Relaxed crystal structures

BN (Imm2), relaxed in r2SCAN:
{"group": "Imm2", "cell": {"a": 2.5, "b": 9.532, "c": 8.894}, "sites": [["B", "2a", 0, 0, 0], ["N", "2b", 0, 0.5, 0.3926], ["N", "4d", 0, 0.1341, 0.0944], ["B", "4d", 0, 0.3079, 0.6421], ["N", "4d", 0, 0.1842, 0.7418], ["B", "4d", 0, 0.3726, 0.2913]]}
